Relaxed structures from a DFT study of As on Al's site in Al7BN8 (Cm)

They can include metastable forms and reference structures, such as a clean host or a free molecule. Learned potentials proposed many of the starting structures, and made any amorphous part.

A periodic cell (Al41AsB6N48, charge -2), relaxed in HSE06:
96
Lattice="9.7657 0 0.0055 4.8829 -9.1373 0.0027 -0.0177 0 -10.5579" pbc="T T T"
Al 10.003 -9.107 -10.512
Al 9.773 -6.153 -10.503
Al 4.982 -6.14 -10.525
Al 4.858 -3.073 -10.549
N 8.008 -3.061 -10.543
Al 9.886 -3.058 -10.521
N 8.064 -8.959 -10.429
Al 7.402 -4.597 -9.678
Al 7.342 -1.59 -9.659
N 4.756 -7.717 -9.62
N 10.609 -7.628 -9.634
Al 12.531 -7.583 -9.643
Al 2.466 -4.571 -9.633
N 5.509 -4.578 -9.647
N 10.362 -4.592 -9.622
N 5.461 -1.577 -9.631
N 10.389 -1.501 -9.634
Al 2.502 -1.396 -9.597
As 7.618 -7.279 -9.449
Al 9.85 -7.637 -7.905
Al 4.965 -4.613 -7.869
Al 9.805 -4.591 -7.859
Al 9.834 -1.542 -7.856
Al 4.92 -7.635 -7.831
N 3.045 -4.7 -7.792
N 7.894 -4.407 -7.78
N 7.916 -1.639 -7.821
Al 4.948 -1.531 -7.844
N 3.035 -1.44 -7.757
N 12.762 -7.453 -7.649
N 7.992 -7.953 -7.497
Al 7.407 -6.156 -7.023
N 5.558 -6.121 -6.995
N 10.575 -6.099 -6.997
B 12.198 -6.148 -6.961
Al 2.489 -3.078 -6.972
N 5.696 -3.067 -7.015
B 7.332 -3.071 -7.011
N 10.411 -3.067 -6.993
N 0.815 -0.036 -6.984
N 5.551 -0.035 -6.984
Al 7.373 0 -6.965
B 2.479 -0.055 -6.895
N 12.736 -6.093 -5.355
N 7.85 -3.045 -5.434
Al 4.87 -6.112 -5.285
N 8 -6.1 -5.265
Al 9.877 -6.11 -5.258
Al 4.988 -3.06 -5.264
Al 9.751 -3.065 -5.28
N 2.963 -0.072 -5.294
Al 4.859 -0.017 -5.283
N 3.112 -3.056 -5.233
Al 0.119 -0.026 -5.245
N 8.009 -0.024 -5.232
N 10.374 -7.657 -4.365
Al 12.258 -7.66 -4.351
N 5.486 -7.607 -4.357
Al 7.369 -7.601 -4.375
N 5.476 -4.606 -4.368
Al 7.357 -4.596 -4.426
N 10.37 -4.558 -4.355
N 5.479 -1.523 -4.35
Al 7.36 -1.515 -4.373
Al 2.482 -4.547 -4.349
Al 2.478 -1.586 -4.297
N 10.363 -1.579 -4.334
Al 4.95 -7.628 -2.572
Al 9.838 -7.602 -2.585
N 7.923 -7.477 -2.562
Al 4.947 -4.568 -2.577
N 7.91 -4.638 -2.632
Al 9.824 -4.593 -2.57
Al 4.939 -1.546 -2.568
Al 9.833 -1.519 -2.562
N 12.806 -7.746 -2.52
N 3.034 -4.404 -2.519
N 7.912 -1.42 -2.547
N 3.025 -1.627 -2.447
N 5.703 -6.096 -1.751
B 7.366 -6.032 -1.814
N 5.686 -0.016 -1.765
N 10.435 -6.103 -1.726
Al 12.26 -6.078 -1.709
N 5.541 -3.056 -1.711
Al 7.384 -3.059 -1.714
B 2.455 -3.016 -1.687
N 10.588 -3.049 -1.721
B 7.316 -0.066 -1.719
N 0.674 -0.003 -1.706
Al 7.397 -9.053 -1.631
N 7.958 -5.925 -0.442
N 7.8 -0.128 -0.231
N 2.978 -2.979 -0.101
N 12.879 -5.977 -0.023
Al 9.679 -0.07 -0.023

A periodic cell (Al41AsB6N48, charge -3, net moment 1 μB), relaxed in HSE06:
96
Lattice="9.7657 0 0.0055 4.8829 -9.1373 0.0027 -0.0177 0 -10.5579" pbc="T T T"
Al 9.749 -6.171 -10.491
Al 4.992 -6.14 -10.512
Al 4.853 -3.067 -10.543
N 8.008 -3.061 -10.524
Al 9.882 -3.074 -10.52
Al 5.088 -0.005 -10.528
N 4.778 -7.724 -9.614
N 10.606 -7.654 -9.642
Al 12.531 -7.604 -9.649
Al 2.465 -4.598 -9.641
N 5.491 -4.566 -9.638
Al 7.395 -4.602 -9.629
N 10.362 -4.604 -9.619
N 5.497 -1.593 -9.618
Al 7.36 -1.583 -9.649
N 10.392 -1.518 -9.636
Al 2.515 -1.436 -9.64
As 7.615 -7.125 -9.352
Al 9.826 -7.628 -7.917
Al 4.96 -4.593 -7.862
Al 9.79 -4.583 -7.859
Al 4.947 -1.519 -7.851
Al 9.844 -1.529 -7.858
Al 4.931 -7.615 -7.827
N 3.039 -4.7 -7.795
N 7.929 -1.599 -7.809
N 3.037 -1.439 -7.774
N 12.767 -7.442 -7.651
N 7.89 -4.316 -7.733
N 7.993 -7.917 -7.427
Al 7.401 -6.106 -7.051
Al 12.253 -9.116 -6.96
N 5.544 -6.096 -6.978
N 10.575 -6.092 -6.999
B 12.195 -6.138 -6.969
Al 2.489 -3.072 -6.988
N 10.413 -3.058 -6.992
N 5.691 -3.045 -7.002
B 7.34 -3.034 -6.993
N 0.817 -0.022 -6.981
N 5.548 -0.022 -6.985
B 2.477 -0.03 -6.892
N 12.733 -6.091 -5.352
N 7.847 -3.018 -5.412
Al 4.866 -6.101 -5.276
N 7.993 -6.075 -5.269
Al 9.866 -6.106 -5.265
Al 9.745 -3.061 -5.281
Al 4.983 -3.05 -5.26
N 2.96 -0.078 -5.287
Al 4.854 -0.011 -5.286
N 3.108 -3.066 -5.249
Al 0.116 -0.018 -5.245
N 8.005 -0.012 -5.227
N 10.369 -7.65 -4.365
N 5.489 -7.6 -4.358
Al 7.374 -7.59 -4.386
Al 2.477 -4.551 -4.353
N 5.471 -4.594 -4.36
Al 7.352 -4.579 -4.425
N 10.366 -4.556 -4.355
Al 7.356 -1.502 -4.36
Al 12.252 -7.651 -4.347
Al 2.472 -1.601 -4.316
N 10.357 -1.576 -4.342
N 5.476 -1.514 -4.348
Al 4.96 -7.632 -2.571
Al 9.834 -7.617 -2.578
N 7.922 -7.489 -2.57
Al 4.943 -4.571 -2.569
N 7.905 -4.633 -2.638
Al 9.815 -4.606 -2.567
Al 4.929 -1.55 -2.563
Al 9.834 -1.532 -2.565
N 12.816 -7.748 -2.525
N 3.03 -4.434 -2.527
N 3.015 -1.684 -2.502
N 7.918 -1.429 -2.541
B 7.363 -6.024 -1.798
N 5.714 -0.026 -1.774
Al 7.408 -9.107 -1.665
N 5.702 -6.098 -1.745
N 10.431 -6.115 -1.722
Al 12.256 -6.097 -1.707
N 5.539 -3.059 -1.707
Al 7.385 -3.068 -1.695
N 10.582 -3.066 -1.725
B 2.456 -3.046 -1.698
B 7.326 -0.075 -1.719
N 0.677 -0.015 -1.722
N 7.958 -5.857 -0.447
N 7.826 -0.129 -0.234
N 2.972 -3.045 -0.118
N 12.883 -6.005 -0.024
N 3.266 -0.071 -0.03
Al 9.71 -0.074 -0.024

A periodic cell (Al41AsB6N48, charge -4), relaxed in HSE06:
96
Lattice="9.7657 0 0.0055 4.8829 -9.1373 0.0027 -0.0177 0 -10.5579" pbc="T T T"
Al 9.701 -6.179 -10.457
Al 5.007 -6.097 -10.46
Al 9.883 -3.069 -10.495
Al 4.837 -3.011 -10.516
N 8.017 -2.998 -10.472
Al 5.121 -0.008 -10.524
Al 2.539 -1.47 -9.664
N 4.817 -7.695 -9.587
N 10.637 -7.653 -9.621
Al 12.552 -7.598 -9.629
Al 2.461 -4.612 -9.629
N 10.363 -4.602 -9.598
N 5.471 -4.508 -9.6
N 5.553 -1.575 -9.577
Al 7.395 -1.531 -9.599
N 10.414 -1.508 -9.619
Al 7.379 -4.536 -9.535
As 7.637 -7.033 -9.369
Al 9.842 -7.616 -7.911
Al 4.948 -7.586 -7.802
N 3.039 -4.699 -7.777
Al 4.959 -4.559 -7.828
Al 9.79 -4.563 -7.841
N 7.957 -1.554 -7.762
Al 4.959 -1.494 -7.837
Al 9.868 -1.506 -7.841
N 3.053 -1.45 -7.802
N 7.898 -4.243 -7.673
N 12.787 -7.418 -7.628
N 8.002 -7.88 -7.45
Al 7.415 -6.078 -7.076
N 5.712 -9.134 -6.972
N 5.555 -6.063 -6.955
N 10.584 -6.069 -6.984
B 12.211 -6.108 -6.958
Al 2.497 -3.06 -6.988
N 5.695 -3.009 -6.963
N 10.422 -3.04 -6.969
N 5.561 -0.002 -6.964
Al 12.265 -9.082 -6.929
B 7.357 -2.985 -6.945
B 2.502 -0.011 -6.917
N 7.85 -2.981 -5.369
N 2.973 -0.106 -5.384
Al 9.75 -9.121 -5.261
Al 4.884 -6.076 -5.255
N 7.999 -6.064 -5.258
Al 9.875 -6.097 -5.25
N 12.757 -6.062 -5.341
Al 9.748 -3.04 -5.258
Al 5.019 -9.136 -5.229
N 12.912 -9.13 -5.198
N 3.106 -3.068 -5.25
Al 4.977 -3.016 -5.235
Al 7.416 -7.645 -4.428
N 10.444 -7.625 -4.381
Al 7.338 -4.562 -4.43
N 5.522 -7.577 -4.349
Al 12.304 -7.619 -4.329
N 5.464 -4.563 -4.337
Al 2.463 -4.542 -4.342
N 10.346 -4.542 -4.323
Al 2.486 -1.59 -4.331
N 10.372 -1.554 -4.331
N 5.471 -1.486 -4.309
Al 7.357 -1.466 -4.321
N 8.084 -7.934 -2.78
Al 9.866 -7.685 -2.599
Al 4.895 -4.502 -2.56
N 7.857 -4.53 -2.632
N 12.888 -7.706 -2.511
Al 5.048 -7.592 -2.546
Al 9.787 -4.619 -2.524
N 3.001 -4.469 -2.517
N 2.987 -1.807 -2.529
Al 4.895 -1.499 -2.516
Al 9.867 -1.518 -2.547
N 7.958 -1.39 -2.518
N 5.813 -0.023 -1.754
N 10.393 -6.151 -1.704
Al 12.237 -6.117 -1.682
N 5.728 -5.984 -1.714
B 2.448 -3.085 -1.71
N 10.56 -3.079 -1.707
N 5.533 -3.015 -1.679
Al 2.568 -0.091 -1.705
B 7.378 -0.063 -1.69
N 0.71 0 -1.702
B 7.214 -5.532 -1.637
Al 7.381 -2.959 -1.637
N 7.939 -5.613 -0.455
N 7.884 -0.1 -0.204
N 2.96 -3.101 -0.113
N 3.379 -0.289 -0.147
N 12.896 -6.012 -0.01
Al 9.763 -0.048 -0.001

A periodic cell (Al41AsB6N48, charge +2), relaxed in DD-RSH-CAM:
96
Lattice="9.7657 0 0.0055 4.8829 -9.1373 0.0027 -0.0177 0 -10.5579" pbc="T T T"
Al 9.812 -6.087 -10.551
N 7.978 -9.056 -10.474
Al 9.948 -9.127 -10.53
N 12.91 -6.096 -10.518
Al 4.857 -3.043 -10.547
N 8.002 -3.047 -10.528
Al 9.881 -3.048 -10.521
N 10.424 -7.587 -9.663
As 7.398 -7.549 -9.69
N 5.588 -7.628 -9.632
Al 12.28 -7.591 -9.637
Al 2.484 -4.607 -9.623
N 10.362 -4.594 -9.617
N 5.493 -4.545 -9.624
Al 7.361 -4.488 -9.598
Al 7.35 -1.558 -9.631
Al 2.453 -1.502 -9.585
N 5.447 -1.54 -9.618
N 10.357 -1.491 -9.606
N 8.039 -7.332 -8.092
Al 9.9 -7.559 -7.898
Al 4.989 -7.633 -7.796
N 12.846 -7.523 -7.804
N 3.038 -4.722 -7.783
Al 4.947 -4.585 -7.842
Al 9.823 -4.561 -7.837
N 7.901 -4.351 -7.773
N 7.879 -1.641 -7.785
Al 9.777 -1.583 -7.839
Al 4.945 -1.508 -7.824
N 2.987 -1.425 -7.717
N 10.382 -9.1 -7.008
Al 12.237 -9.134 -6.971
N 5.547 -6.101 -6.987
N 10.622 -6.079 -7.001
B 12.229 -6.075 -6.965
Al 7.374 -5.978 -7
N 10.411 -3.063 -6.969
N 5.681 -3.042 -7
B 7.322 -3.028 -6.987
N 0.834 -0.084 -6.964
Al 2.476 -3.132 -6.931
B 2.304 -0.419 -6.761
N 12.74 -6.108 -5.387
N 7.845 -3.052 -5.384
N 2.939 -0.087 -5.408
Al 4.87 -6.104 -5.268
N 8.013 -6.121 -5.287
Al 9.895 -6.108 -5.254
Al 9.741 -3.066 -5.253
Al 4.867 -0.022 -5.286
N 3.12 -3.079 -5.219
Al 5.002 -3.065 -5.24
Al 0.08 -0.031 -5.205
N 7.986 -0.017 -5.248
N 10.347 -7.662 -4.356
Al 12.235 -7.665 -4.361
N 5.48 -7.612 -4.355
Al 7.349 -7.601 -4.399
Al 7.37 -4.622 -4.373
N 5.471 -1.509 -4.351
Al 7.352 -1.505 -4.354
Al 2.479 -4.565 -4.338
N 5.491 -4.613 -4.349
N 10.364 -4.565 -4.342
Al 2.473 -1.625 -4.296
N 10.363 -1.573 -4.321
Al 4.94 -7.639 -2.58
Al 9.838 -7.609 -2.579
Al 4.951 -4.556 -2.578
Al 9.84 -4.592 -2.568
Al 4.963 -1.546 -2.568
Al 9.821 -1.527 -2.552
N 12.792 -7.758 -2.511
N 7.906 -7.494 -2.534
N 7.91 -4.73 -2.512
N 3.032 -4.442 -2.489
N 3.038 -1.653 -2.466
N 7.907 -1.399 -2.505
B 7.318 -6.101 -1.81
Al 7.369 -9.134 -1.724
N 5.709 -6.106 -1.742
N 10.428 -6.101 -1.711
Al 12.268 -6.104 -1.689
B 2.443 -3.056 -1.692
N 5.539 -3.055 -1.699
Al 7.373 -3.058 -1.694
N 10.587 -3.054 -1.711
N 0.661 -0.004 -1.702
N 5.702 -0.007 -1.732
B 7.341 -0.007 -1.729
N 7.872 -6.11 -0.147
N 2.974 -3.025 -0.081
N 7.876 -0.006 -0.108
Al 5.014 -6.05 0.001
Al 9.756 -0.034 -0.004

A periodic cell (Al41AsB6N48, charge +1, net moment 1 μB), relaxed in DD-RSH-CAM:
96
Lattice="9.7657 0 0.0055 4.8829 -9.1373 0.0027 -0.0177 0 -10.5579" pbc="T T T"
Al 9.917 -9.12 -10.521
N 7.964 -9.043 -10.464
N 12.906 -6.098 -10.521
N 8.01 -3.04 -10.533
Al 9.889 -3.043 -10.527
N 5.557 -7.639 -9.635
N 10.356 -7.576 -9.619
Al 12.245 -7.578 -9.632
As 7.409 -7.532 -9.571
Al 2.493 -4.601 -9.634
N 10.376 -4.592 -9.632
N 5.494 -4.548 -9.635
Al 7.372 -4.521 -9.64
Al 7.363 -1.559 -9.637
Al 2.472 -1.496 -9.597
N 5.469 -1.537 -9.633
N 10.368 -1.49 -9.62
Al 4.951 -7.628 -7.813
Al 9.876 -7.644 -7.821
N 12.813 -7.512 -7.802
N 3.039 -4.716 -7.788
Al 4.96 -4.592 -7.85
Al 9.841 -4.57 -7.85
N 7.924 -4.459 -7.8
N 7.911 -1.67 -7.795
Al 9.826 -1.559 -7.838
Al 4.955 -1.525 -7.841
N 3.034 -1.426 -7.772
N 7.93 -7.866 -7.652
N 5.551 -6.11 -6.998
Al 7.384 -6.094 -6.969
N 10.598 -6.101 -7.004
B 12.226 -6.088 -6.98
Al 2.497 -3.073 -6.958
N 5.709 -3.057 -7.01
N 10.426 -3.064 -6.984
B 7.334 -3.045 -6.987
N 0.82 -0.031 -6.999
N 5.553 -0.021 -6.978
Al 7.388 -0.024 -6.969
B 2.452 -0.073 -6.935
N 12.749 -6.102 -5.399
N 7.861 -3.05 -5.408
N 2.976 -0.039 -5.369
Al 4.881 -6.101 -5.276
N 8.022 -6.103 -5.256
Al 5.013 -3.053 -5.25
Al 9.762 -3.057 -5.27
Al 4.88 -0.018 -5.264
Al 9.901 -6.098 -5.245
N 3.136 -3.054 -5.237
Al 0.128 -0.019 -5.242
N 8.02 -0.011 -5.248
Al 12.258 -7.659 -4.365
N 5.495 -7.6 -4.36
Al 7.375 -7.595 -4.376
N 10.378 -7.65 -4.354
N 5.496 -4.603 -4.363
Al 7.376 -4.603 -4.386
N 10.385 -4.551 -4.353
Al 2.498 -4.545 -4.359
Al 7.377 -1.496 -4.36
Al 2.492 -1.577 -4.334
N 10.377 -1.563 -4.337
N 5.497 -1.51 -4.343
Al 4.953 -7.628 -2.588
Al 9.849 -7.597 -2.581
N 7.924 -4.683 -2.554
Al 9.851 -4.576 -2.581
Al 4.96 -4.547 -2.587
Al 4.967 -1.536 -2.567
Al 9.841 -1.511 -2.565
N 12.803 -7.749 -2.512
N 7.925 -7.482 -2.537
N 3.045 -4.432 -2.506
N 3.043 -1.634 -2.473
N 7.922 -1.385 -2.506
N 5.709 -6.09 -1.758
B 7.343 -6.068 -1.801
N 5.547 -9.129 -1.703
Al 7.375 -9.106 -1.709
N 10.587 -9.13 -1.72
B 12.229 -9.133 -1.722
N 10.445 -6.089 -1.719
Al 12.281 -6.09 -1.698
B 2.458 -3.036 -1.703
N 5.55 -3.047 -1.707
Al 7.387 -3.044 -1.703
N 10.598 -3.042 -1.721
N 7.884 -6.019 -0.281
N 12.75 -9.128 -0.101
N 2.988 -3.022 -0.102
Al 5.024 -6.063 -0.007
Al 9.799 -6.075 -0.012
Al 4.888 -3.043 0.003
Al 9.759 -0.025 -0.004

A periodic cell (Al41AsB6N48), relaxed in DD-RSH-CAM:
96
Lattice="9.7657 0 0.0055 4.8829 -9.1373 0.0027 -0.0177 0 -10.5579" pbc="T T T"
Al 4.873 -3.041 -10.553
Al -0.004 -0.004 -10.553
Al 9.898 -9.107 -10.512
N 12.909 -6.093 -10.522
N 8.007 -3.042 -10.536
Al 9.885 -3.04 -10.521
N 7.966 -8.987 -10.429
Al 7.386 -4.569 -9.663
N 5.56 -7.626 -9.626
N 10.36 -7.57 -9.616
Al 12.244 -7.573 -9.63
Al 2.488 -4.599 -9.635
N 10.369 -4.596 -9.637
N 5.496 -4.548 -9.641
Al 7.365 -1.559 -9.642
Al 2.482 -1.455 -9.583
N 5.47 -1.532 -9.634
N 10.373 -1.486 -9.616
As 7.445 -7.413 -9.487
Al 4.97 -4.604 -7.858
Al 9.828 -4.582 -7.855
Al 9.833 -7.667 -7.817
Al 4.961 -7.643 -7.818
N 12.814 -7.516 -7.799
N 3.04 -4.73 -7.788
N 7.916 -4.43 -7.791
N 7.913 -1.665 -7.802
Al 9.828 -1.565 -7.835
N 3.043 -1.461 -7.759
Al 4.956 -1.537 -7.841
N 7.913 -7.969 -7.577
N 5.556 -6.121 -7.004
Al 7.399 -6.139 -7.02
N 10.591 -6.116 -7.009
B 12.223 -6.101 -6.988
Al 2.499 -3.088 -6.956
N 5.707 -3.066 -7.012
B 7.344 -3.058 -6.999
N 10.427 -3.077 -6.986
N 0.808 -0.052 -6.98
N 5.557 -0.036 -6.972
Al 7.39 -0.027 -6.97
B 2.474 -0.087 -6.89
N 12.751 -6.109 -5.4
N 7.864 -3.043 -5.418
Al 4.887 -6.109 -5.286
N 8.015 -6.108 -5.279
Al 9.892 -6.105 -5.254
Al 5.008 -3.054 -5.256
Al 9.762 -3.063 -5.271
N 2.976 -0.073 -5.314
Al 4.876 -0.029 -5.257
N 3.13 -3.061 -5.227
Al 0.123 -0.03 -5.236
N 8.015 -0.016 -5.243
N 10.382 -7.654 -4.36
Al 12.26 -7.66 -4.365
N 5.494 -7.608 -4.365
Al 7.377 -7.601 -4.385
Al 2.5 -4.555 -4.358
N 5.491 -4.604 -4.377
Al 7.372 -4.6 -4.422
N 10.391 -4.56 -4.361
Al 7.378 -1.502 -4.356
Al 2.487 -1.591 -4.304
N 10.369 -1.575 -4.324
N 5.499 -1.519 -4.334
Al 4.956 -7.619 -2.591
Al 9.846 -7.592 -2.587
N 7.929 -7.475 -2.565
N 7.927 -4.639 -2.617
Al 9.847 -4.569 -2.59
Al 4.957 -4.542 -2.598
Al 4.963 -1.529 -2.557
Al 9.839 -1.504 -2.552
N 12.803 -7.744 -2.513
N 3.044 -4.425 -2.506
N 7.92 -1.374 -2.501
N 3.039 -1.625 -2.447
N 5.693 -6.076 -1.784
B 7.361 -6.029 -1.833
N 5.551 -9.118 -1.701
Al 7.383 -9.066 -1.674
N 10.585 -9.124 -1.716
B 12.231 -9.128 -1.712
N 10.448 -6.083 -1.729
Al 12.282 -6.084 -1.696
B 2.458 -3.018 -1.688
N 5.551 -3.044 -1.709
Al 7.391 -3.043 -1.71
N 10.597 -3.037 -1.716
N 7.867 -5.987 -0.4
N 12.76 -9.123 -0.102
N 2.988 -3.01 -0.093
Al 5.04 -6.069 -0.015
Al 9.754 -6.077 -0.028

A periodic cell (Al41AsB6N48, charge -1, net moment 1 μB), relaxed in DD-RSH-CAM:
96
Lattice="9.7657 0 0.0055 4.8829 -9.1373 0.0027 -0.0177 0 -10.5579" pbc="T T T"
Al 4.916 -9.133 -10.543
N 12.897 -6.108 -10.526
Al 4.868 -3.036 -10.547
N 8.009 -3.04 -10.521
Al 9.883 -3.049 -10.519
Al 4.997 -0.01 -10.53
N 5.535 -7.6 -9.607
N 10.358 -7.591 -9.624
Al 12.239 -7.588 -9.635
Al 2.479 -4.618 -9.642
Al 7.377 -4.576 -9.63
N 10.359 -4.609 -9.631
N 5.481 -4.537 -9.633
Al 7.387 -1.555 -9.635
Al 2.502 -1.484 -9.628
N 5.511 -1.549 -9.621
N 10.382 -1.497 -9.617
As 7.427 -7.276 -9.405
Al 4.96 -4.591 -7.854
Al 9.82 -4.568 -7.85
Al 9.818 -7.667 -7.825
Al 4.952 -7.619 -7.812
N 12.801 -7.503 -7.791
N 3.03 -4.729 -7.792
N 7.914 -4.36 -7.752
N 7.929 -1.636 -7.791
N 3.047 -1.455 -7.773
Al 4.959 -1.531 -7.848
Al 9.843 -1.549 -7.838
N 7.917 -7.925 -7.512
N 5.537 -6.099 -6.985
Al 7.386 -6.104 -7.04
N 10.582 -6.111 -7.01
B 12.216 -6.102 -6.995
Al 2.501 -3.078 -6.972
N 5.704 -3.053 -7.004
N 10.43 -3.065 -6.983
B 7.357 -3.043 -6.993
N 0.808 -0.033 -6.98
N 5.554 -0.03 -6.97
Al 7.387 -0.015 -6.966
B 2.475 -0.059 -6.889
N 12.746 -6.109 -5.396
N 7.864 -3.025 -5.402
Al 4.881 -6.1 -5.274
N 8.006 -6.088 -5.279
Al 9.879 -6.103 -5.258
Al 9.758 -3.059 -5.271
Al 5.006 -3.047 -5.256
N 2.975 -0.076 -5.306
Al 4.871 -0.026 -5.257
N 3.129 -3.072 -5.245
Al 0.123 -0.023 -5.235
N 8.014 -0.008 -5.237
Al 12.256 -7.655 -4.359
N 5.496 -7.602 -4.363
Al 7.381 -7.592 -4.387
N 10.378 -7.65 -4.36
Al 2.495 -4.559 -4.364
N 5.487 -4.595 -4.369
Al 7.369 -4.588 -4.42
N 10.387 -4.558 -4.363
Al 2.483 -1.606 -4.323
N 10.365 -1.572 -4.33
N 5.5 -1.514 -4.334
Al 7.379 -1.496 -4.346
Al 4.968 -7.622 -2.585
Al 9.842 -7.605 -2.581
N 7.931 -7.485 -2.567
N 7.924 -4.63 -2.623
Al 9.839 -4.577 -2.59
Al 4.954 -4.544 -2.591
Al 4.955 -1.535 -2.555
Al 9.845 -1.511 -2.551
N 12.815 -7.745 -2.517
N 3.041 -4.45 -2.519
N 3.034 -1.681 -2.505
N 7.93 -1.382 -2.498
N 5.691 -6.075 -1.774
B 7.358 -6.016 -1.815
N 5.559 -9.126 -1.709
Al 7.402 -9.119 -1.695
N 10.615 -9.133 -1.726
B 12.241 -9.136 -1.714
N 10.443 -6.091 -1.729
Al 12.278 -6.098 -1.698
N 10.593 -3.05 -1.719
B 2.461 -3.045 -1.703
N 5.551 -3.047 -1.705
Al 7.393 -3.048 -1.693
N 7.868 -5.912 -0.403
N 12.785 -9.124 -0.103
N 2.983 -3.073 -0.111
Al 5.028 -6.062 -0.002
Al 9.735 -6.093 -0.026
N 3.188 -0.096 -0.029

A periodic cell (Al41AsB6N48, charge -2), relaxed in DD-RSH-CAM:
96
Lattice="9.7657 0 0.0055 4.8829 -9.1373 0.0027 -0.0177 0 -10.5579" pbc="T T T"
Al 4.859 -3.071 -10.55
Al 10.005 -9.109 -10.512
Al 4.971 -6.139 -10.524
Al 9.776 -6.15 -10.504
N 8.006 -3.063 -10.542
Al 9.884 -3.057 -10.521
N 8.066 -8.964 -10.431
Al 7.398 -4.597 -9.68
Al 7.343 -1.592 -9.66
N 4.744 -7.715 -9.62
N 10.608 -7.63 -9.635
Al 12.528 -7.582 -9.644
Al 2.465 -4.571 -9.635
N 5.506 -4.578 -9.648
N 10.363 -4.589 -9.622
N 5.464 -1.577 -9.631
N 10.387 -1.499 -9.635
Al 2.5 -1.398 -9.598
As 7.625 -7.289 -9.454
Al 9.854 -7.638 -7.902
Al 4.965 -4.613 -7.869
Al 9.806 -4.59 -7.859
Al 9.835 -1.541 -7.856
Al 4.914 -7.633 -7.834
N 3.046 -4.696 -7.794
N 7.895 -4.411 -7.781
N 7.917 -1.636 -7.822
Al 4.95 -1.531 -7.845
N 3.037 -1.44 -7.76
N 12.759 -7.455 -7.648
N 7.994 -7.949 -7.502
Al 7.403 -6.157 -7.019
N 5.554 -6.121 -6.995
N 10.573 -6.098 -6.995
B 12.197 -6.149 -6.959
Al 2.489 -3.076 -6.973
N 5.695 -3.068 -7.013
B 7.332 -3.073 -7.008
N 10.412 -3.066 -6.994
N 0.814 -0.033 -6.984
N 5.551 -0.036 -6.983
Al 7.371 0 -6.963
B 2.481 -0.049 -6.897
N 12.739 -6.093 -5.352
N 7.853 -3.046 -5.43
Al 4.871 -6.112 -5.283
N 7.999 -6.1 -5.263
Al 9.875 -6.11 -5.258
Al 4.988 -3.06 -5.262
Al 9.753 -3.065 -5.28
N 2.966 -0.07 -5.294
Al 4.861 -0.017 -5.282
N 3.111 -3.056 -5.234
Al 0.118 -0.025 -5.245
N 8.008 -0.024 -5.231
N 10.375 -7.656 -4.364
Al 12.257 -7.66 -4.351
N 5.488 -7.608 -4.356
Al 7.37 -7.601 -4.373
N 5.477 -4.605 -4.368
Al 7.358 -4.596 -4.422
N 10.371 -4.558 -4.356
Al 2.482 -4.546 -4.35
N 5.48 -1.524 -4.351
Al 7.36 -1.515 -4.374
Al 2.479 -1.584 -4.303
N 10.364 -1.576 -4.335
Al 4.951 -7.628 -2.572
Al 9.84 -7.603 -2.585
N 7.924 -7.481 -2.561
Al 4.949 -4.567 -2.577
N 7.911 -4.638 -2.63
Al 9.825 -4.593 -2.572
Al 4.941 -1.547 -2.568
Al 9.835 -1.518 -2.563
N 12.808 -7.743 -2.521
N 3.035 -4.407 -2.521
N 3.026 -1.625 -2.453
N 7.914 -1.423 -2.549
B 7.367 -6.032 -1.806
N 5.686 -0.018 -1.764
N 5.701 -6.096 -1.748
N 10.436 -6.103 -1.728
Al 12.258 -6.077 -1.709
N 5.542 -3.056 -1.711
Al 7.384 -3.06 -1.714
B 2.454 -3.015 -1.688
N 10.587 -3.049 -1.72
B 7.317 -0.068 -1.717
N 0.674 -0.002 -1.704
Al 7.396 -9.054 -1.632
N 7.96 -5.93 -0.436
N 7.802 -0.13 -0.23
N 2.981 -2.98 -0.102
N 12.872 -5.978 -0.024
Al 9.677 -0.066 -0.022
